Relaxed point defects in Zn2HfO4 (C2/m)

Each is one defect in a periodic cell, named by the atoms that it adds and removes. Nearby atoms may have rearranged, and its site needn't be the most stable one. Unless it was free, the lattice is the bulk crystal's, which may come from another functional.

One interstitial S atom (Hf9O36SZn18, charge +4), loosely relaxed in r2SCAN:
64
Lattice="0 9.7439 0 7.0493 4.8719 -5.0093 -9.5037 0 -4.9152" pbc="T T T"
Hf -2.46 11.368 -9.918
O -1.319 5.257 -8.439
O -1.353 7.748 -8.426
O -1.412 11.358 -8.123
Zn 0.617 11.35 -8.045
Zn -4.979 3.25 -7.832
Zn -4.844 6.494 -7.83
Zn -4.982 9.742 -7.828
Zn 1.121 4.817 -7.628
Zn 1.171 8.157 -7.609
Zn -1.436 9.84 -6.854
O 0.621 6.49 -6.777
O -5.046 8.115 -6.75
O 0.478 9.747 -6.819
Zn -1.432 12.862 -6.842
O 0.48 12.963 -6.821
O -5.045 4.875 -6.75
O -5.145 11.367 -6.741
O -2.862 3.251 -5.702
O 2.659 4.822 -5.73
Zn -0.95 6.538 -5.71
O 2.652 8.159 -5.739
O -2.859 9.743 -5.697
O -2.773 6.506 -5.598
O 2.632 11.361 -5.618
O -8.343 1.641 -5.491
O -8.486 4.828 -5.548
O -8.479 8.164 -5.543
Hf 6.707 8.236 -5.112
Hf 6.72 14.507 -5.114
Hf -3.956 4.884 -4.967
Hf -3.967 8.115 -4.961
Hf 1.506 9.765 -4.962
Hf -4.009 11.365 -5
Hf 1.507 12.966 -4.962
Hf 1.778 6.483 -4.881
O 0.308 4.994 -4.489
O 5.743 6.494 -4.5
O 0.291 7.974 -4.499
O 0.327 11.362 -4.41
O -5.055 3.268 -4.277
O -5.109 6.494 -4.349
O -5.069 9.73 -4.277
O 5.788 9.775 -4.326
O 5.8 12.967 -4.322
S -7.679 1.643 -3.989
O -2.998 1.625 -3.164
O -2.93 4.906 -3.156
O -2.936 8.09 -3.153
Zn -1.021 1.623 -3.117
O 2.427 3.303 -3.135
O 2.551 6.494 -3.065
O 2.418 9.679 -3.135
Zn -0.888 4.939 -2.997
Zn -0.894 8.057 -2.993
Zn 2.373 11.363 -2.159
Zn -3.052 3.279 -2.096
Zn -3.058 9.717 -2.095
O -1.005 3.239 -1.951
Zn -3.08 6.496 -1.972
Zn 2.443 4.872 -1.879
Zn 2.444 8.109 -1.878
O -1.002 9.753 -1.946
O -1.029 6.497 -1.798

One interstitial S atom (Hf9O36SZn18, charge -1, atomic moments summing to 0.8 μB), loosely relaxed in r2SCAN:
64
Lattice="0 9.7439 0 7.0493 4.8719 -5.0093 -9.5037 0 -4.9152" pbc="T T T"
O -1.411 11.371 -8.1
O -1.562 4.787 -7.999
O -1.586 8.215 -7.982
Zn -4.778 3.259 -7.897
Zn 0.524 4.88 -7.925
Zn -4.805 6.494 -7.886
Zn 0.528 8.119 -7.909
Zn -4.775 9.719 -7.91
Zn 0.63 11.37 -7.915
Zn -1.619 6.499 -7.019
Zn -1.571 9.81 -6.896
Zn -1.566 12.936 -6.901
O -4.95 8.125 -6.753
O 0.485 9.752 -6.772
O -4.778 11.356 -6.824
O 0.487 12.986 -6.773
O -4.951 4.862 -6.748
O 0.424 6.494 -6.73
O 2.615 4.88 -5.67
O 2.615 8.114 -5.676
O -8.295 4.881 -5.618
O -8.29 8.125 -5.605
O 2.651 11.37 -5.639
O -2.831 3.236 -5.51
O -2.816 6.498 -5.549
O -2.821 9.763 -5.49
Hf 1.515 3.247 -4.977
Hf -9.431 3.252 -4.958
Hf 1.523 6.495 -4.976
Hf -9.443 9.733 -4.954
Hf 1.52 9.745 -4.977
Hf -4.01 1.622 -4.881
Hf -3.943 4.883 -4.899
Hf -9.446 6.492 -4.924
Hf -3.948 8.113 -4.905
S -7.207 1.694 -4.83
O 5.979 9.745 -4.406
O 5.977 12.983 -4.397
O -5.137 6.496 -4.292
O 6.042 6.496 -4.31
O 0.385 11.365 -4.301
O 0.425 4.861 -4.243
O 0.426 8.128 -4.244
O -4.997 3.313 -4.088
O -5.023 9.681 -4.12
O 2.677 3.263 -3.233
O 2.654 6.497 -3.199
O 2.678 9.726 -3.232
O -2.916 1.62 -3.112
O -2.932 4.933 -3.106
O -2.948 8.061 -3.108
Zn -0.912 4.871 -2.91
Zn -0.924 8.12 -2.925
Zn -0.892 1.611 -2.832
Zn 2.553 11.365 -2.172
Zn 2.518 4.865 -2.069
Zn 2.516 8.124 -2.066
Zn -3.131 3.269 -2.038
Zn -3.136 9.719 -2.033
Zn -3.023 6.496 -1.919
O -0.988 6.5 -1.793
O -1.15 3.328 -1.743
O -1.168 9.644 -1.734
O 0.621 1.588 -1.404

One interstitial S atom (Hf9O36SZn18, charge +1, atomic moments summing to 0.8 μB), loosely relaxed in r2SCAN:
64
Lattice="0 9.7439 0 7.0493 4.8719 -5.0093 -9.5037 0 -4.9152" pbc="T T T"
O -1.66 4.873 -8.076
O -1.456 8.097 -8.127
O -1.445 11.358 -8.126
Zn 0.593 8.067 -7.985
Zn 0.601 11.349 -7.957
Zn -4.914 6.528 -7.852
Zn -4.929 9.752 -7.868
Zn -4.892 3.295 -7.842
Zn 1.075 4.896 -7.43
Zn -1.524 6.465 -6.986
Zn -1.534 9.726 -6.991
Zn -1.51 13.001 -7.024
O 0.501 9.721 -6.824
O -4.964 11.388 -6.755
O 0.482 12.944 -6.76
O -5.021 4.899 -6.718
O 0.456 6.554 -6.687
O -5.03 8.152 -6.701
O 2.54 4.89 -5.766
O -8.414 1.607 -5.609
O -2.782 3.305 -5.599
O -8.417 4.844 -5.567
O -2.81 6.517 -5.582
O 2.654 8.105 -5.606
O -2.832 9.768 -5.592
O 2.645 11.389 -5.616
Hf -3.849 1.729 -4.977
Hf -3.895 8.092 -4.958
Hf 6.952 8.133 -4.978
Hf 1.522 9.738 -5.016
Hf 7.006 11.331 -5.014
Hf 6.913 14.549 -4.97
Hf 1.492 3.223 -4.915
Hf -3.978 4.907 -4.907
Hf 1.497 6.545 -4.859
S -6.759 0.735 -4.782
O 5.822 6.495 -4.379
O 5.809 12.942 -4.379
O -5.049 3.276 -4.252
O 0.392 4.87 -4.273
O -5.102 6.531 -4.275
O 0.372 8.152 -4.281
O 5.848 9.721 -4.341
O 0.385 11.358 -4.29
O -5.109 9.775 -4.193
O 2.568 3.301 -3.154
O 2.557 9.734 -3.194
O -2.966 1.637 -3.122
O -2.975 4.884 -3.096
O 2.554 6.519 -3.099
O -2.989 8.153 -3.105
Zn -0.93 1.629 -2.938
Zn -0.944 4.868 -2.934
Zn -0.922 8.118 -2.904
Zn 2.415 11.383 -2.174
Zn -3.1 3.254 -1.972
Zn 2.442 4.899 -1.959
Zn -3.099 6.516 -1.974
Zn -3.039 9.77 -1.953
Zn 2.433 8.181 -1.947
O -1.048 3.238 -1.811
O -1.076 6.485 -1.812
O -1.063 9.759 -1.811
O 0.999 8.083 -0.711

One interstitial S atom (Hf9O36SZn18, charge +3, atomic moments summing to 0.7 μB), loosely relaxed in r2SCAN:
64
Lattice="0 9.7439 0 7.0493 4.8719 -5.0093 -9.5037 0 -4.9152" pbc="T T T"
Hf -2.45 11.376 -9.917
O -1.162 5.177 -8.561
O -1.432 8.081 -8.141
O -1.414 11.402 -8.116
Zn 0.627 11.36 -7.968
Zn 0.657 8.146 -7.917
Zn -4.929 6.507 -7.803
Zn -4.96 9.737 -7.792
Zn -4.904 3.246 -7.702
Zn 1.23 4.859 -7.431
Zn -1.537 9.741 -7.013
Zn -1.415 6.642 -6.769
O 0.482 9.754 -6.812
Zn -1.407 12.801 -6.752
O 0.481 12.961 -6.76
O -5.063 4.896 -6.686
O 0.503 6.522 -6.743
O -5.085 8.124 -6.688
O -5.163 11.341 -6.659
O 2.598 4.878 -5.79
O -2.886 3.263 -5.696
O -2.866 9.744 -5.669
O -8.324 1.613 -5.614
O -2.85 6.476 -5.636
O 2.674 8.096 -5.629
O -8.509 8.193 -5.573
O 2.67 11.371 -5.625
O -8.444 4.845 -5.507
Hf 6.652 14.484 -5.086
Hf 1.538 9.722 -5.036
Hf -3.945 11.366 -4.957
Hf 1.552 3.232 -4.928
Hf -3.99 4.878 -4.893
Hf 1.54 6.521 -4.868
Hf -3.959 8.102 -4.942
Hf 6.841 8.234 -4.903
S -7.285 1.062 -4.539
O 0.372 8.115 -4.359
O -5.076 3.231 -4.255
O 0.399 4.859 -4.317
O -5.089 6.499 -4.267
O 5.86 6.465 -4.324
O 5.829 9.802 -4.272
O 0.437 11.37 -4.279
O 5.781 12.946 -4.28
O -5.011 9.73 -4.134
O -2.926 1.652 -3.16
O 2.557 3.352 -3.155
O 2.512 9.67 -3.185
O -2.916 4.853 -3.121
O 2.521 6.493 -3.088
O -2.93 8.079 -3.136
Zn -0.947 1.679 -3.02
Zn -0.93 8.047 -3.011
Zn -0.89 4.853 -2.925
Zn 2.358 11.377 -2.378
Zn -3.068 9.739 -2.098
Zn -3.084 3.245 -1.997
Zn -3.059 6.467 -1.97
Zn 2.385 8.122 -1.959
Zn 2.42 4.896 -1.911
O -1.056 9.75 -1.902
O -1.001 3.211 -1.767
O -1.019 6.486 -1.791

One interstitial Co atom (CoHf9O36Zn18, charge +3, atomic moments summing to 3.8 μB), loosely relaxed in r2SCAN:
64
Lattice="0 9.7439 0 7.0493 4.8719 -5.0093 -9.5037 0 -4.9152" pbc="T T T"
O -3.481 6.495 -9.079
O -1.485 4.887 -8.119
O -1.484 8.106 -8.121
O -1.44 11.368 -8.125
Zn -4.961 3.244 -7.961
Zn -4.961 9.743 -7.963
Zn 0.606 11.367 -7.973
Zn 0.574 4.917 -7.911
Zn -4.973 6.494 -7.872
Zn 0.575 8.074 -7.911
Co -2.161 6.497 -7.6
Zn -1.563 9.78 -6.963
Zn -1.561 12.955 -6.962
O -5.026 4.859 -6.788
O -5.024 8.128 -6.787
O 0.452 9.72 -6.839
O -5.087 11.365 -6.819
O 0.453 13.013 -6.839
O 0.54 6.495 -6.745
O -2.723 6.495 -5.764
O 2.733 4.808 -5.667
O 2.731 8.181 -5.665
O 2.598 11.368 -5.717
O -8.403 1.623 -5.592
O -2.904 3.247 -5.644
O -8.382 4.885 -5.59
O -8.38 8.11 -5.591
O -2.906 9.745 -5.644
Zn -0.866 6.496 -5.286
Hf 1.845 6.491 -5.038
Hf 1.486 9.767 -5.034
Hf -4.037 11.369 -5.025
Hf 6.995 11.369 -4.977
Hf 1.486 12.966 -5.033
Hf -4.078 4.814 -4.943
Hf -4.079 8.176 -4.942
O 0.304 5.012 -4.443
O 0.304 7.974 -4.444
O 5.892 9.713 -4.382
O 0.343 11.365 -4.385
O 5.891 13.02 -4.38
O -5.172 3.251 -4.287
O -5.111 6.494 -4.33
O -5.167 9.739 -4.283
O -3.016 1.624 -3.185
O 2.468 3.27 -3.207
O -2.912 4.913 -3.228
O -2.91 8.078 -3.228
O 2.47 9.718 -3.209
Zn -1.006 1.625 -3.075
O 2.543 6.494 -3.149
Zn -0.862 4.878 -2.907
Zn -0.862 8.112 -2.907
Zn -3.11 3.288 -2.131
Zn -3.11 9.703 -2.134
Zn 2.384 11.365 -2.084
Zn 2.447 4.845 -2.015
Zn -3.085 6.495 -2.033
Zn 2.448 8.142 -2.017
O -1.056 3.218 -1.874
O -1.054 9.773 -1.874
O -1.041 6.495 -1.806
Hf -0.011 3.304 -0.155
Hf -0.012 9.684 -0.154

One interstitial Co atom (CoHf9O36Zn18, charge +1, atomic moments summing to 2 μB), loosely relaxed in r2SCAN:
64
Lattice="0 9.7439 0 7.0493 4.8719 -5.0093 -9.5037 0 -4.9152" pbc="T T T"
O -1.444 4.896 -8.102
O -1.443 8.096 -8.101
O -1.449 11.369 -8.101
Zn 0.584 11.368 -7.957
Zn 0.616 4.904 -7.929
Zn -4.93 6.496 -7.876
Zn 0.619 8.089 -7.922
Zn -4.942 3.208 -7.842
Zn -4.943 9.784 -7.84
Zn -1.541 9.725 -7.006
Zn -1.539 13.011 -7.003
Zn -1.547 6.495 -6.929
O 0.483 6.495 -6.755
O 0.505 9.739 -6.824
O 0.505 12.998 -6.826
O -5.026 4.863 -6.739
O -5.027 8.127 -6.739
O -4.934 11.368 -6.68
O 2.633 11.37 -5.655
O -8.365 1.624 -5.58
O -2.759 3.301 -5.556
O -8.399 4.868 -5.556
O 2.653 4.896 -5.627
O -2.878 6.497 -5.585
O -8.401 8.124 -5.556
O 2.653 8.099 -5.629
O -2.757 9.693 -5.556
Co -6.48 1.632 -5.182
Hf 1.53 3.287 -5.041
Hf 6.977 4.839 -4.959
Hf 6.977 8.153 -4.957
Hf 1.529 9.705 -5.04
Hf -3.767 11.366 -4.957
Hf 7.025 11.366 -5.009
Hf -4.005 4.871 -4.936
Hf 1.501 6.497 -4.931
Hf -4.004 8.118 -4.937
O -5.139 3.16 -4.337
O 0.367 4.857 -4.32
O -5.13 6.495 -4.28
O 5.877 6.494 -4.345
O 0.366 8.133 -4.318
O 5.88 9.749 -4.307
O -5.136 9.831 -4.338
O 5.881 12.982 -4.31
O 0.469 11.367 -4.186
O 2.565 3.299 -3.212
O 2.564 9.693 -3.212
O -2.948 1.625 -3.076
O -2.996 4.854 -3.11
O 2.53 6.497 -3.126
O -2.997 8.139 -3.109
Zn -0.954 1.624 -2.928
Zn -0.94 4.869 -2.948
Zn -0.941 8.122 -2.947
Zn 1.947 11.368 -2.486
Zn 2.434 4.867 -1.992
Zn -3.095 6.495 -2.004
Zn 2.433 8.125 -1.991
Zn -3.063 3.254 -1.949
Zn -3.064 9.738 -1.949
O -1.024 3.249 -1.796
O -1.056 6.495 -1.811
O -1.026 9.741 -1.796

One interstitial Co atom (CoHf9O36Zn18, charge -1), loosely relaxed in r2SCAN:
64
Lattice="0 9.7439 0 7.0493 4.8719 -5.0093 -9.5037 0 -4.9152" pbc="T T T"
Zn 0.455 7.908 -8.087
O -1.591 8.141 -8.063
O -1.467 11.333 -8.095
Zn -4.801 3.367 -7.94
O -1.688 4.807 -7.937
Zn -4.869 6.529 -7.909
Zn -4.82 9.742 -7.898
Zn 0.581 11.306 -7.905
Zn 0.492 4.863 -7.731
Zn -1.642 6.505 -6.952
Zn -1.567 9.728 -6.89
O -4.738 11.443 -6.931
Zn -1.63 12.887 -6.897
O -4.949 8.136 -6.759
O 0.46 9.656 -6.808
O -4.978 4.918 -6.743
O 0.431 12.944 -6.736
O 0.356 6.502 -6.609
O 2.629 11.377 -5.67
O -8.318 1.716 -5.595
O -8.367 4.864 -5.592
O 2.622 4.888 -5.65
O -8.363 8.054 -5.616
O 2.65 8.092 -5.644
O -2.857 3.27 -5.48
O -2.84 6.566 -5.5
O -2.878 9.79 -5.524
Hf 1.524 3.245 -4.954
Hf 6.996 8.136 -5.031
Hf 1.517 9.723 -5.019
Hf -4.14 1.676 -4.94
Hf -3.96 4.926 -4.907
Hf 1.52 6.514 -4.914
Hf -3.984 8.161 -4.881
Hf -9.398 9.733 -4.89
Co -6.765 0.997 -4.811
O 5.866 9.744 -4.452
O 5.917 13.006 -4.457
O 5.918 6.477 -4.387
O -5.239 9.692 -4.292
O 0.407 11.355 -4.291
O -5.089 3.399 -4.196
O 0.428 4.849 -4.233
O -5.138 6.529 -4.233
O 0.415 8.153 -4.237
O 2.65 9.754 -3.251
O 2.64 3.293 -3.196
O -3.027 1.609 -3.128
O -2.942 4.911 -3.09
O 2.592 6.535 -3.123
O -2.962 8.174 -3.071
Zn -0.979 1.617 -2.997
Zn -0.925 4.868 -2.919
Zn -0.903 8.158 -2.884
Zn 2.612 11.394 -2.144
Zn -3.137 3.25 -2.047
Zn 2.479 4.897 -2.008
Zn -3.066 6.53 -1.977
Zn 2.518 8.215 -1.988
Zn -3.031 9.787 -1.916
O -1.063 3.219 -1.832
O -1.034 6.503 -1.822
O -0.997 9.791 -1.786
Hf -0.009 6.492 -0.009

One interstitial Co atom (CoHf9O36Zn18, atomic moments summing to 1 μB), loosely relaxed in r2SCAN:
64
Lattice="0 9.7439 0 7.0493 4.8719 -5.0093 -9.5037 0 -4.9152" pbc="T T T"
Hf -2.422 14.583 -9.882
O -1.495 8.126 -8.09
O -1.478 11.344 -8.098
Zn -4.827 3.365 -7.924
O -1.662 4.823 -7.947
Zn -4.876 6.532 -7.902
Zn 0.543 8.064 -7.932
Zn -4.832 9.741 -7.893
Zn 0.567 11.349 -7.911
Zn 0.501 4.855 -7.701
Zn -1.634 6.514 -6.95
Zn -1.584 9.733 -6.929
O -4.779 11.439 -6.904
Zn -1.635 12.904 -6.914
O 0.454 9.724 -6.782
O -4.984 4.92 -6.736
O 0.392 6.523 -6.675
O -4.971 8.139 -6.743
O 0.418 12.944 -6.723
O 2.614 4.893 -5.665
O 2.64 8.107 -5.662
O 2.64 11.39 -5.654
O -8.287 1.65 -5.574
O -8.361 4.864 -5.586
O -8.373 8.071 -5.602
O -2.856 3.281 -5.486
O -2.857 6.554 -5.513
O -2.883 9.77 -5.546
Hf -4.045 1.681 -4.961
Hf 1.521 3.256 -4.956
Hf 1.527 9.743 -5.002
Co -6.757 0.836 -4.901
Hf -3.995 4.917 -4.893
Hf 1.519 6.518 -4.922
Hf -3.984 8.134 -4.891
O 5.921 6.491 -4.374
O 5.897 9.714 -4.413
O 5.897 12.988 -4.436
O 0.407 4.871 -4.265
O 0.41 8.153 -4.257
O 0.424 11.364 -4.262
O -5.131 3.326 -4.221
O -5.152 6.529 -4.238
O -5.226 9.744 -4.244
O 2.624 3.312 -3.191
O 2.646 9.743 -3.241
O -2.998 1.613 -3.135
O -2.962 4.898 -3.091
O 2.59 6.532 -3.141
O -2.971 8.166 -3.086
Zn -0.963 1.611 -2.98
Zn -0.935 4.867 -2.938
Zn -0.909 8.149 -2.902
Zn 2.568 11.405 -2.198
Zn -3.101 3.241 -2.022
Zn 2.475 4.908 -2.007
Zn -3.068 6.526 -1.972
Zn 2.491 8.191 -2.005
Zn -3.047 9.78 -1.936
O -1.034 3.223 -1.828
O -1.039 6.497 -1.822
O -1.011 9.775 -1.782
Hf -0.029 3.257 -0.021
Hf -0.01 6.481 -0.017

One interstitial Co atom (CoHf9O36Zn18, charge +2, atomic moments summing to 2.9 μB), loosely relaxed in r2SCAN:
64
Lattice="0 9.7439 0 7.0493 4.8719 -5.0093 -9.5037 0 -4.9152" pbc="T T T"
O -1.457 4.86 -8.173
O -1.454 8.132 -8.174
O -1.442 11.367 -8.132
Zn -4.961 3.243 -7.951
Zn -4.963 9.745 -7.95
Zn 0.6 11.366 -7.964
Zn 0.54 4.926 -7.941
Zn -4.959 6.495 -7.879
Zn 0.542 8.063 -7.941
Co -2.274 6.497 -7.567
Zn -1.568 9.747 -7.005
Zn -1.569 12.987 -7.006
O -5.025 4.861 -6.782
O -5.026 8.126 -6.78
O 0.473 9.72 -6.835
O -5.087 11.366 -6.805
O 0.472 13.011 -6.835
O 0.586 6.494 -6.747
O -2.745 6.495 -5.668
O 2.604 11.368 -5.701
O -8.411 1.626 -5.609
O -2.892 3.247 -5.649
O 2.749 4.808 -5.645
O -8.399 4.893 -5.612
O -8.402 8.101 -5.609
O 2.749 8.182 -5.643
O -2.892 9.743 -5.649
Zn -0.862 6.497 -5.357
Hf 1.848 6.493 -5.033
Hf 1.485 9.758 -5.038
Hf -4.021 11.366 -5.013
Hf 6.998 11.365 -4.991
Hf 1.484 12.974 -5.038
Hf -4.061 4.821 -4.933
Hf -4.062 8.17 -4.932
O 0.305 5.015 -4.449
O 0.303 7.973 -4.45
O 5.871 9.728 -4.382
O 0.356 11.365 -4.378
O 5.874 13.005 -4.383
O -5.156 3.245 -4.282
O -5.123 6.494 -4.326
O 5.935 6.497 -4.28
O -5.156 9.742 -4.279
O -3.003 1.624 -3.178
O 2.474 3.272 -3.205
O -2.925 4.905 -3.204
O -2.924 8.086 -3.204
O 2.472 9.717 -3.204
O 2.544 6.496 -3.142
Zn -0.976 1.624 -3.039
Zn -0.856 4.876 -2.909
Zn -0.857 8.113 -2.909
Zn -3.088 3.28 -2.107
Zn -3.089 9.71 -2.109
Zn 2.381 11.367 -2.086
Zn 2.448 4.847 -2.01
Zn -3.082 6.495 -2.022
Zn 2.446 8.141 -2.008
O -1.044 3.229 -1.88
O -1.042 9.761 -1.879
O -1.049 6.495 -1.816
Hf -0.013 3.293 -0.106
Hf -0.014 9.702 -0.106

One interstitial Co atom (CoHf9O36Zn18, charge +4, atomic moments summing to 2.9 μB), loosely relaxed in r2SCAN:
64
Lattice="0 9.7439 0 7.0493 4.8719 -5.0093 -9.5037 0 -4.9152" pbc="T T T"
O -3.262 6.496 -8.908
O -1.429 11.367 -8.151
O -1.461 4.817 -8.124
O -1.453 8.172 -8.128
Zn -4.943 3.238 -7.963
Zn -4.944 9.752 -7.965
Zn 0.604 11.367 -8.021
Zn 0.708 4.837 -7.844
Zn -4.814 6.494 -7.772
Zn 0.708 8.15 -7.847
Co -1.72 6.494 -7.701
O 0.103 6.492 -6.893
Zn -1.562 9.818 -6.943
Zn -1.562 12.913 -6.942
O -5.031 4.834 -6.782
O -5.028 8.153 -6.784
O 0.429 9.762 -6.825
O -5.093 11.366 -6.826
O 0.426 12.969 -6.824
O 2.548 4.869 -5.807
O -2.745 6.499 -5.847
O 2.551 8.121 -5.803
O 2.576 11.367 -5.701
O -8.388 1.625 -5.603
O -2.899 3.237 -5.648
O -8.392 4.888 -5.639
O -8.391 8.108 -5.641
O -2.896 9.755 -5.647
Zn -1 6.492 -5.121
Hf -4.04 4.83 -4.971
Hf -4.041 8.165 -4.972
Hf 1.466 9.773 -5.023
Hf -4.044 11.364 -5.031
Hf 6.993 11.369 -4.992
Hf 1.465 12.959 -5.022
Hf 1.771 6.494 -4.921
O 0.263 5.035 -4.409
O 0.265 7.949 -4.409
O 5.914 9.706 -4.374
O 0.327 11.364 -4.369
O 5.914 13.03 -4.372
O -5.14 3.259 -4.278
O -5.093 6.496 -4.344
O -5.145 9.73 -4.278
O -3.022 1.625 -3.202
O 2.483 3.288 -3.238
O -2.913 4.918 -3.227
O 2.66 6.494 -3.191
O -2.913 8.076 -3.227
O 2.484 9.702 -3.238
Zn -1.033 1.624 -3.073
Zn -0.889 8.136 -2.854
Zn -0.887 4.854 -2.85
Zn -3.156 3.28 -2.155
Zn -3.156 9.712 -2.156
Zn 2.393 11.366 -2.108
Zn 2.483 4.848 -2.013
Zn -3.121 6.496 -2.038
Zn 2.486 8.139 -2.013
O -1.111 3.192 -1.83
O -1.077 6.496 -1.792
O -1.109 9.798 -1.83
Hf -0.002 3.316 -0.167
Hf -0.003 9.674 -0.168

One interstitial Fe atom (FeHf9O36Zn18, charge +2, atomic moments summing to 3.9 μB), loosely relaxed in r2SCAN:
64
Lattice="0 9.7439 0 7.0493 4.8719 -5.0093 -9.5037 0 -4.9152" pbc="T T T"
O -1.407 4.967 -8.181
O -1.404 8.025 -8.18
O -1.485 11.369 -8.122
Zn 0.525 11.367 -7.99
Zn -4.886 3.264 -7.862
Zn -4.857 6.495 -7.924
Zn -4.881 9.73 -7.86
Zn 1.202 4.698 -7.521
Zn 1.189 8.291 -7.524
Zn -1.544 9.664 -7.061
Zn -1.543 13.073 -7.062
Zn -1.542 6.495 -6.92
O 0.535 6.493 -6.935
O -5.031 4.898 -6.76
O -5.03 8.093 -6.761
O -5.019 11.369 -6.767
O 0.44 9.832 -6.726
O 0.441 12.904 -6.728
O 2.555 4.862 -5.819
O 2.555 8.13 -5.818
O -2.864 3.294 -5.662
O -2.867 9.699 -5.665
O -8.4 4.891 -5.608
O -2.872 6.499 -5.583
O -8.395 8.106 -5.61
O 2.659 11.369 -5.609
O -8.216 1.626 -5.533
Hf -4.013 4.882 -4.951
Hf -4.013 8.109 -4.951
Hf 6.998 8.167 -5.007
Hf -3.869 11.366 -5.024
Hf 6.997 14.562 -5.008
Hf 1.515 3.216 -4.93
Hf 1.491 6.496 -4.934
Hf 1.518 9.774 -4.931
O 5.882 6.492 -4.454
O 0.368 4.891 -4.351
O 0.368 8.096 -4.351
O -5.195 3.151 -4.292
O -5.154 6.494 -4.277
O 5.897 9.728 -4.347
O -5.201 9.842 -4.293
O 0.422 11.366 -4.258
O 5.89 13.009 -4.348
Fe -6.936 1.617 -4.078
O -2.95 1.625 -3.159
O 2.569 3.297 -3.173
O 2.589 6.496 -3.239
O 2.572 9.697 -3.175
O -3.005 4.852 -3.134
O -3.008 8.144 -3.133
Zn -0.934 1.626 -2.968
Zn -0.942 4.898 -2.971
Zn -0.944 8.094 -2.974
Zn 2.453 11.368 -2.159
Zn -2.988 3.236 -1.978
Zn 2.454 4.905 -2.008
Zn -3.122 6.496 -2.012
Zn 2.457 8.087 -2.012
Zn -2.984 9.757 -1.973
O -0.989 3.249 -1.852
O -0.988 9.743 -1.854
O -1.084 6.497 -1.824
Hf -0.017 6.502 -0.026

One interstitial Fe atom (FeHf9O36Zn18, charge +4, atomic moments summing to 3.9 μB), loosely relaxed in r2SCAN:
64
Lattice="0 9.7439 0 7.0493 4.8719 -5.0093 -9.5037 0 -4.9152" pbc="T T T"
O -3.233 6.497 -8.874
O -1.436 11.366 -8.156
O -1.46 4.792 -8.142
O -1.457 8.2 -8.144
Zn -4.94 3.238 -7.967
Zn -4.941 9.752 -7.968
Zn 0.599 11.367 -8.026
Zn 0.676 4.823 -7.867
Zn 0.674 8.166 -7.868
Zn -4.821 6.494 -7.769
Fe -1.755 6.496 -7.65
O 0.045 6.493 -6.919
Zn -1.567 9.82 -6.944
Zn -1.565 12.912 -6.946
O -5.018 4.835 -6.785
O -5.017 8.153 -6.786
O 0.432 9.768 -6.823
O -5.09 11.366 -6.83
O 0.432 12.964 -6.823
O -2.73 6.497 -5.851
O 2.548 4.874 -5.808
O 2.549 8.115 -5.807
O 2.586 11.367 -5.698
O -8.389 1.626 -5.607
O -2.896 3.238 -5.643
O -8.387 4.894 -5.643
O -8.388 8.1 -5.643
O -2.9 9.757 -5.641
Zn -0.996 6.492 -5.071
Hf -4.049 4.81 -4.96
Hf -4.051 8.178 -4.96
Hf 1.47 9.774 -5.03
Hf -4.041 11.372 -5.032
Hf 6.982 11.366 -4.993
Hf 1.469 12.957 -5.03
Hf 1.781 6.494 -4.914
O 0.265 5.039 -4.406
O -5.093 6.493 -4.351
O 0.266 7.944 -4.407
O 5.898 9.707 -4.396
O 0.335 11.364 -4.367
O 5.899 13.027 -4.395
O -5.155 3.256 -4.281
O -5.154 9.737 -4.282
O -3.023 1.624 -3.204
O 2.486 3.292 -3.238
O -2.911 4.918 -3.229
O 2.667 6.494 -3.187
O -2.912 8.075 -3.229
O 2.486 9.697 -3.237
Zn -1.029 1.624 -3.073
Zn -0.881 4.842 -2.839
Zn -0.883 8.148 -2.843
Zn -3.151 3.277 -2.152
Zn -3.15 9.714 -2.151
Zn 2.392 11.366 -2.114
Zn 2.491 4.844 -2.01
Zn -3.109 6.496 -2.034
Zn 2.492 8.143 -2.01
O -1.109 3.185 -1.825
O -1.068 6.495 -1.805
O -1.106 9.805 -1.826
Hf 0.016 3.326 -0.162
Hf 0.016 9.665 -0.162

One interstitial Fe atom (FeHf9O36Zn18, atomic moments summing to 3.6 μB), loosely relaxed in r2SCAN:
64
Lattice="0 9.7439 0 7.0493 4.8719 -5.0093 -9.5037 0 -4.9152" pbc="T T T"
O -1.483 4.89 -8.083
O -1.477 8.104 -8.085
O -1.436 11.368 -8.103
Zn 0.604 11.367 -7.961
Zn 0.603 4.918 -7.94
Zn -4.922 6.496 -7.867
Zn 0.608 8.061 -7.941
Zn -4.923 3.199 -7.83
Zn -4.919 9.793 -7.831
Zn -1.512 9.732 -6.994
Zn -1.52 13.005 -6.994
Zn -1.544 6.496 -6.921
O 0.534 9.725 -6.839
O 0.527 13.003 -6.834
O -4.997 4.861 -6.733
O 0.476 6.492 -6.717
O -4.996 8.13 -6.733
O -4.869 11.366 -6.67
O 2.647 11.371 -5.655
O -8.366 1.624 -5.578
O 2.669 4.904 -5.612
O -2.846 6.498 -5.552
O 2.668 8.091 -5.615
O -2.714 3.315 -5.525
O -8.385 4.86 -5.541
O -8.384 8.135 -5.541
O -2.707 9.682 -5.527
Fe -6.506 1.61 -5.076
Hf 6.965 4.832 -4.952
Hf 6.967 8.159 -4.951
Hf 1.548 9.707 -5.045
Hf -3.708 11.365 -4.964
Hf 1.548 13.031 -5.044
Hf -3.98 4.876 -4.925
Hf 1.514 6.497 -4.917
Hf -3.978 8.115 -4.926
O 5.867 6.495 -4.361
O -5.084 3.16 -4.333
O 0.388 4.846 -4.316
O -5.118 6.497 -4.29
O 0.388 8.146 -4.316
O -5.08 9.835 -4.329
O 5.877 9.763 -4.332
O 5.874 12.97 -4.332
O 0.487 11.366 -4.194
O 2.59 3.296 -3.22
O 2.596 9.697 -3.225
O -2.93 1.627 -3.066
O -2.984 4.864 -3.094
O 2.534 6.499 -3.101
O -2.983 8.135 -3.095
Zn -0.93 4.86 -2.958
Zn -0.929 8.13 -2.957
Zn -0.932 1.624 -2.921
Zn 1.951 11.367 -2.486
Zn 2.453 4.851 -1.982
Zn -3.058 6.499 -1.979
Zn 2.455 8.147 -1.98
Zn -3.058 3.256 -1.948
Zn -3.06 9.741 -1.948
O -1.014 3.253 -1.793
O -1.018 6.495 -1.823
O -1.016 9.738 -1.793
Hf -0.006 6.497 -0.006
